Relaxed structures from a DFT study of the reaction Si (adatom) + Al (top layer) → Si (top layer) + Al (adatom) (an adatom's exchange into the top layer) on clean AlAs(110)

They can include metastable forms and reference structures, such as a clean host or a free molecule. Learned potentials proposed many of the starting structures, and made any amorphous part.

A slab (Al30As30H12Si), relaxed in r2SCAN+rVV10 with the first 24 atoms held:
73
Lattice="12.0183 0 0 0 11.331 0 0 0 25" pbc="T T F"
H 0 0.912 6
H 4.006 0.912 6
H 8.012 0.912 6
H 2.003 3.366 6.041
H 6.009 3.366 6.041
H 10.015 3.366 6.041
H 0 6.578 6
H 4.006 6.578 6
H 8.012 6.578 6
H 2.003 9.031 6.041
H 6.009 9.031 6.041
H 10.015 9.031 6.041
Al 0 0 7.29
Al 4.006 0 7.29
Al 8.012 0 7.29
As 2.003 4.249 7.29
As 6.009 4.249 7.29
As 10.015 4.249 7.29
Al 0 5.665 7.29
Al 4.006 5.665 7.29
Al 8.012 5.665 7.29
As 2.003 9.915 7.29
As 6.009 9.915 7.29
As 10.015 9.915 7.29
As 0 1.351 9.314
As 4.011 1.355 9.312
As 8.007 1.355 9.312
Al 2.005 2.765 9.268
Al 6.009 2.77 9.269
Al 10.014 2.765 9.267
As 0 7.005 9.318
As 4.006 7.004 9.325
As 8.012 7.004 9.325
Al 2.004 8.42 9.263
Al 6.009 8.421 9.266
Al 10.014 8.42 9.263
As 2.001 4.153 11.305
As 6.009 4.16 11.309
As 10.017 4.153 11.305
Al 0 5.578 11.299
Al 4.004 5.583 11.308
Al 8.014 5.583 11.308
As 2.023 9.839 11.277
As 6.009 9.811 11.299
As 9.995 9.839 11.277
Al 0 11.234 11.27
Al 4.024 11.261 11.282
Al 7.995 11.262 11.282
As 0 7.123 13.199
As 0 1.304 13.291
As 4.01 1.362 13.293
As 8.008 1.362 13.293
Al 1.97 2.737 13.344
Al 10.048 2.738 13.344
As 3.997 7.022 13.316
As 8.021 7.022 13.316
Al 6.009 2.793 13.385
Al 6.009 8.443 13.384
Al 2.018 8.494 13.361
Al 10 8.494 13.361
Al 4.009 10.847 14.848
Al 8.009 10.847 14.848
Al 3.992 5.214 14.93
Al 8.026 5.214 14.93
Al 0 10.812 14.871
Al 0 5.697 15.109
As 1.925 4.03 15.396
As 10.093 4.03 15.396
As 6.009 4.01 15.539
As 2.017 9.665 15.526
As 6.009 9.675 15.516
As 10.001 9.665 15.526
Si 0 4.427 17.121

A slab (Al30As30H12Si), relaxed in r2SCAN+rVV10 with the first 24 atoms held:
73
Lattice="12.0183 0 0 0 11.331 0 0 0 25" pbc="T T F"
H 0 0.912 6
H 4.006 0.912 6
H 8.012 0.912 6
H 2.003 3.366 6.041
H 6.009 3.366 6.041
H 10.015 3.366 6.041
H 0 6.578 6
H 4.006 6.578 6
H 8.012 6.578 6
H 2.003 9.031 6.041
H 6.009 9.031 6.041
H 10.015 9.031 6.041
Al 0 0 7.29
Al 4.006 0 7.29
Al 8.012 0 7.29
As 2.003 4.249 7.29
As 6.009 4.249 7.29
As 10.015 4.249 7.29
Al 0 5.665 7.29
Al 4.006 5.665 7.29
Al 8.012 5.665 7.29
As 2.003 9.915 7.29
As 6.009 9.915 7.29
As 10.015 9.915 7.29
As 4.006 1.357 9.31
As 8.018 1.359 9.306
As 12.013 1.359 9.305
Al 2.004 2.767 9.272
Al 6.009 2.767 9.272
Al 10.015 2.77 9.26
As 0.004 7.006 9.317
As 8.008 7.007 9.318
Al 2.009 8.414 9.255
Al 6.003 8.413 9.254
Al 10.016 8.417 9.262
As 4.006 6.983 9.365
As 1.987 9.863 11.24
As 6.025 9.864 11.238
As 1.994 4.135 11.326
As 6.018 4.133 11.326
As 10.014 4.16 11.287
Al -0.001 5.578 11.291
Al 8.012 5.578 11.291
As 10.017 9.801 11.297
Al 4.005 11.266 11.281
Al 8.04 11.26 11.269
Al 11.993 11.263 11.27
Al 4.006 5.527 11.355
As 4.006 1.322 13.316
As 8.03 1.353 13.272
As 12.003 1.362 13.27
As 0.007 7.005 13.297
As 8.003 7.003 13.299
As 4.003 7.096 13.319
Al 1.966 8.486 13.273
Al 6.041 8.481 13.265
Al 2.005 2.76 13.406
Al 6.012 2.753 13.403
Al 10.015 2.8 13.366
Al 10.014 8.416 13.374
Al 3.996 10.765 14.829
Al 8.083 10.822 14.802
Al 11.943 10.835 14.803
Al 0.026 5.149 14.865
Al 8 5.145 14.865
Al 4.026 5.229 15.33
As 6.038 9.625 15.45
As 1.97 3.925 15.537
As 6.064 3.907 15.537
As 10.023 4.008 15.504
As 1.956 9.631 15.457
As 10.015 9.615 15.534
Si 4.023 7.646 15.769

A slab (Al30As30H12Si), relaxed in r2SCAN+rVV10 with the first 24 atoms held:
73
Lattice="12.0183 0 0 0 11.331 0 0 0 25" pbc="T T F"
H 0 0.912 6
H 4.006 0.912 6
H 8.012 0.912 6
H 2.003 3.366 6.041
H 6.009 3.366 6.041
H 10.015 3.366 6.041
H 0 6.578 6
H 4.006 6.578 6
H 8.012 6.578 6
H 2.003 9.031 6.041
H 6.009 9.031 6.041
H 10.015 9.031 6.041
Al 0 0 7.29
Al 4.006 0 7.29
Al 8.012 0 7.29
As 2.003 4.249 7.29
As 6.009 4.249 7.29
As 10.015 4.249 7.29
Al 0 5.665 7.29
Al 4.006 5.665 7.29
Al 8.012 5.665 7.29
As 2.003 9.915 7.29
As 6.009 9.915 7.29
As 10.015 9.915 7.29
As 4.011 1.347 9.317
As 12.013 1.347 9.317
As 8.012 1.35 9.318
Al 2.003 2.752 9.251
Al 6.012 2.766 9.275
Al 10.012 2.766 9.275
As 4.011 7.012 9.316
As 8.012 7.001 9.325
As 12.014 7.012 9.316
Al 2.003 8.422 9.261
Al 6.016 8.425 9.265
Al 10.009 8.425 9.265
As 6.012 4.146 11.319
As 10.012 4.146 11.32
As 2.003 4.184 11.254
Al 4.029 5.586 11.291
Al 8.012 5.581 11.31
Al 11.995 5.586 11.291
As 2.003 9.835 11.279
As 6.028 9.824 11.295
As 9.996 9.824 11.295
Al 4.024 11.241 11.283
Al 12 11.242 11.284
Al 8.012 11.282 11.31
Al 2.004 2.704 13.203
As 4.025 1.335 13.301
As 12 1.336 13.302
As 8.012 1.394 13.328
As 4.019 7.017 13.267
As 8.012 7.013 13.317
As 12.005 7.017 13.268
Al 2.003 8.428 13.318
Al 5.996 2.824 13.433
Al 10.029 2.824 13.434
Al 6.009 8.445 13.366
Al 10.015 8.445 13.366
Al 4.015 10.798 14.838
Al 8.012 10.846 14.844
Al 12.01 10.798 14.838
Al 8.012 5.2 14.928
Al 4.057 5.404 15.109
Al 11.967 5.404 15.108
As 2.002 3.981 15.284
As 2.003 9.62 15.481
As 6.02 9.655 15.514
As 10.004 9.656 15.514
As 6.004 4.034 15.585
As 10.019 4.035 15.586
Si 2.004 6.164 16.324

A slab (Al30As30H12Si), relaxed in r2SCAN+rVV10 with the first 24 atoms held:
73
Lattice="12.0183 0 0 0 11.331 0 0 0 25" pbc="T T F"
H 0 0.912 6
H 4.006 0.912 6
H 8.012 0.912 6
H 2.003 3.366 6.041
H 6.009 3.366 6.041
H 10.015 3.366 6.041
H 0 6.578 6
H 4.006 6.578 6
H 8.012 6.578 6
H 2.003 9.031 6.041
H 6.009 9.031 6.041
H 10.015 9.031 6.041
Al 0 0 7.29
Al 4.006 0 7.29
Al 8.012 0 7.29
As 2.003 4.249 7.29
As 6.009 4.249 7.29
As 10.015 4.249 7.29
Al 0 5.665 7.29
Al 4.006 5.665 7.29
Al 8.012 5.665 7.29
As 2.003 9.915 7.29
As 6.009 9.915 7.29
As 10.015 9.915 7.29
As 8.017 1.342 9.323
As 12.014 1.342 9.323
As 4.006 1.355 9.31
Al 1.994 2.757 9.263
Al 6.018 2.756 9.263
Al 10.015 2.762 9.272
As 4.006 7.01 9.306
As 8.017 7.013 9.322
As 12.013 7.013 9.322
Al 2.004 8.423 9.26
Al 6.008 8.423 9.26
Al 10.015 8.438 9.277
Al 4.006 5.539 11.245
As 1.991 4.143 11.291
As 6.021 4.142 11.291
As 10.015 4.134 11.32
Al 8.018 5.577 11.293
Al 12.012 5.577 11.293
As 2.007 9.839 11.281
As 6.005 9.839 11.281
As 10.015 9.848 11.312
Al 0.008 11.274 11.321
Al 4.006 11.274 11.288
Al 8.004 11.274 11.321
As 4.006 6.96 13.205
As 4.006 1.389 13.301
As 0 7.031 13.285
As 8.012 7.03 13.285
Al 2.033 8.413 13.302
Al 5.979 8.413 13.302
As 0.036 1.364 13.358
As 7.977 1.364 13.359
Al 10.016 2.765 13.417
Al 2.029 2.857 13.418
Al 5.983 2.857 13.419
Al 10.015 8.444 13.362
Al 8.022 10.782 14.846
Al 12.011 10.783 14.847
Al 4.007 10.859 14.818
Al 0.026 5.205 14.874
Al 7.987 5.205 14.875
Si 4.006 5.746 15.275
As 10.015 4.035 15.521
As 2.13 4.187 15.484
As 5.882 4.188 15.484
As 2.052 9.608 15.476
As 5.962 9.609 15.475
As 10.017 9.618 15.537
Al 4.005 7.84 17.001
